Relaxed structures: P42/mnm SnO2(100) on R-3 CaSnO3(10-14)

3 cells of SnO2(100) on 1 of CaSnO3(10-14), with [01-1] along [1-210]; the film is strained by +2.8% and −4.6% in the plane and +1.5% along its normal. The learned potential PET-MAD placed the film on the substrate, for up to three pairs of terminations. DFT then relaxed up to 6 Å on each side of the interface, with the rest of the substrate held and the rest of the film rigid, and the same atoms of each slab alone.

The interface (14 Ca, 90 O and 38 Sn atoms), relaxed in r2SCAN+rVV10:
142
Lattice="5.5036 0 0 0 8.1387 0 0 0 53.76" pbc="T T F"
O 3.832 0.21 6.919
O 5.064 5.6 7.544
O 0.91 1.284 7.629
Sn 5.427 7.565 7.888
Ca 5.488 3.33 7.999
Ca 2.918 5.326 8.303
Sn 2.73 0.902 8.441
O 3.362 2.914 8.641
O 1.753 7.175 8.771
O 4.33 8.088 9.537
O 1.128 4.163 9.769
O 2.09 1.298 10.444
O 3.705 5.09 10.495
Sn 2.743 3.206 10.711
Ca 2.737 7.132 10.977
Ca 0.01 0.783 11.243
Sn 0.004 4.688 11.421
O 4.544 2.817 11.63
O 0.659 6.604 11.735
O 1.628 3.708 12.38
O 3.876 7.909 12.762
O 4.838 5.008 13.421
O 0.962 0.671 13.482
Sn 0 6.93 13.712
Ca 0 2.704 13.908
Ca 2.752 4.496 14.211
Sn 2.752 0.269 14.408
O 1.79 6.528 14.637
O 3.418 2.191 14.699
O 4.379 7.429 15.358
O 1.124 3.492 15.739
O 2.086 0.591 16.399
O 3.713 4.393 16.46
Sn 2.752 2.513 16.69
Ca 2.752 6.425 16.886
Ca 0 0.079 17.189
Sn 0 3.991 17.385
O 4.542 2.111 17.615
O 0.666 5.913 17.676
O 1.628 3.012 18.336
O 3.876 7.213 18.717
O 4.838 4.312 19.376
O 0.962 8.114 19.438
Sn 0 6.234 19.668
Ca 0 2.008 19.864
Ca 2.752 3.8 20.167
Sn 2.752 7.713 20.363
O 1.79 5.833 20.593
O 3.418 1.496 20.654
O 4.379 6.734 21.314
O 1.124 2.796 21.695
O 2.111 8.048 22.343
O 3.72 3.688 22.406
Sn 2.747 1.835 22.661
Ca 2.764 5.721 22.845
Ca 0.02 7.582 23.047
Sn 0.007 3.294 23.347
O 0.62 5.249 23.507
O 4.528 1.428 23.61
O 1.639 2.353 24.324
O 3.939 6.636 24.596
O 1.048 7.495 25.221
O 4.832 3.683 25.307
Sn 0.064 5.598 25.486
Ca 5.39 1.201 25.83
O 1.88 5.143 26.22
Sn 2.76 7.059 26.194
Ca 2.808 3.148 26.263
O 3.232 0.891 26.874
O 4.664 6.565 27.073
O 0.869 1.883 27.75
O 4.178 4.061 28.105
O 2.237 6.9 28.184
Sn 2.314 0.716 28.814
Sn 4.033 6.005 28.896
Sn 0.316 3.357 29.006
O 0.311 5.29 29.742
O 4.005 8.014 29.714
O 2.111 2.6 29.792
O 1.211 8.062 30.414
O 4.826 2.528 30.502
O 3.046 5.276 30.495
Sn 5.004 0.634 31.326
Sn 1.361 6.136 31.279
Sn 3.137 3.363 31.37
O 3.335 1.469 32.236
O 1.469 4.217 32.213
O 5.181 6.894 32.205
O 0.582 1.483 32.832
O 4.238 4.191 32.849
O 2.429 6.92 32.816
Sn 2.242 0.657 33.732
Sn 0.407 3.37 33.732
Sn 4.076 6.083 33.732
O 2.034 2.515 34.676
O 0.199 5.228 34.676
O 3.868 7.941 34.676
O 4.785 2.515 35.199
O 2.951 5.228 35.199
O 1.116 7.94 35.199
Sn 4.994 0.658 36.143
Sn 3.159 3.371 36.143
Sn 1.325 6.084 36.143
O 3.365 1.509 37.085
O 1.531 4.222 37.085
O 5.2 6.935 37.085
O 0.613 1.51 37.614
O 4.282 4.223 37.614
O 2.447 6.936 37.614
Sn 2.242 0.657 38.556
Sn 0.407 3.37 38.556
Sn 4.076 6.083 38.556
O 2.034 2.515 39.5
O 0.199 5.228 39.5
O 3.868 7.941 39.5
O 4.785 2.515 40.023
O 2.951 5.228 40.023
O 1.116 7.94 40.023
Sn 4.994 0.658 40.967
Sn 3.159 3.371 40.967
Sn 1.325 6.084 40.967
O 3.34 1.488 41.871
O 1.505 4.201 41.871
O 5.174 6.914 41.871
O 0.585 1.486 42.474
O 4.254 4.199 42.474
O 2.42 6.912 42.474
Sn 2.25 0.66 43.375
Sn 0.416 3.373 43.375
Sn 4.085 6.086 43.375
O 2.114 2.566 44.242
O 0.28 5.279 44.242
O 3.949 7.992 44.242
O 4.916 2.611 44.962
O 3.081 5.324 44.962
O 1.246 8.037 44.962
Sn 4.951 0.61 45.82
Sn 3.117 3.323 45.82
Sn 1.282 6.036 45.82
O 3.537 1.618 46.831
O 1.703 4.331 46.831
O 5.372 7.044 46.831

The strained slab of P42/mnm SnO2(100) alone (48 O and 24 Sn atoms), relaxed in r2SCAN+rVV10:
72
Lattice="5.5036 0 0 0 8.1387 0 0 0 32" pbc="T T F"
O 0.758 1.599 6.528
O 4.428 4.312 6.528
O 2.593 7.025 6.528
Sn 2.181 0.599 7.532
Sn 0.347 3.312 7.532
Sn 4.016 6.025 7.532
O 2.147 2.611 8.387
O 0.312 5.324 8.387
O 3.981 8.037 8.387
O 4.85 2.564 9.108
O 3.015 5.277 9.107
O 1.181 7.99 9.107
Sn 4.983 0.655 9.976
Sn 3.148 3.369 9.976
Sn 1.314 6.081 9.976
O 3.319 1.483 10.878
O 1.484 4.196 10.878
O 5.153 6.909 10.878
O 0.571 1.483 11.475
O 4.24 4.196 11.475
O 2.405 6.909 11.475
Sn 2.226 0.652 12.381
Sn 0.391 3.365 12.381
Sn 4.06 6.078 12.381
O 2.018 2.51 13.326
O 0.183 5.223 13.326
O 3.852 7.936 13.326
O 4.769 2.51 13.849
O 2.935 5.223 13.849
O 1.1 7.935 13.849
Sn 4.978 0.653 14.793
Sn 3.143 3.366 14.793
Sn 1.309 6.079 14.793
O 3.349 1.504 15.735
O 1.514 4.217 15.735
O 5.184 6.93 15.735
O 0.597 1.505 16.264
O 4.266 4.218 16.264
O 2.431 6.931 16.264
Sn 2.226 0.652 17.205
Sn 0.391 3.365 17.205
Sn 4.06 6.078 17.205
O 2.018 2.51 18.15
O 0.183 5.223 18.15
O 3.852 7.936 18.15
O 4.769 2.51 18.673
O 2.935 5.223 18.673
O 1.1 7.935 18.673
Sn 4.978 0.653 19.617
Sn 3.143 3.366 19.617
Sn 1.309 6.079 19.617
O 3.324 1.483 20.52
O 1.489 4.196 20.52
O 5.158 6.909 20.52
O 0.569 1.481 21.123
O 4.238 4.194 21.123
O 2.403 6.907 21.123
Sn 2.234 0.655 22.024
Sn 0.4 3.368 22.024
Sn 4.069 6.081 22.024
O 2.098 2.561 22.892
O 0.264 5.274 22.892
O 3.933 7.987 22.892
O 4.899 2.606 23.612
O 3.065 5.319 23.612
O 1.23 8.032 23.612
Sn 4.935 0.605 24.47
Sn 3.101 3.318 24.47
Sn 1.266 6.031 24.47
O 3.521 1.613 25.48
O 1.687 4.326 25.48
O 5.356 7.039 25.48
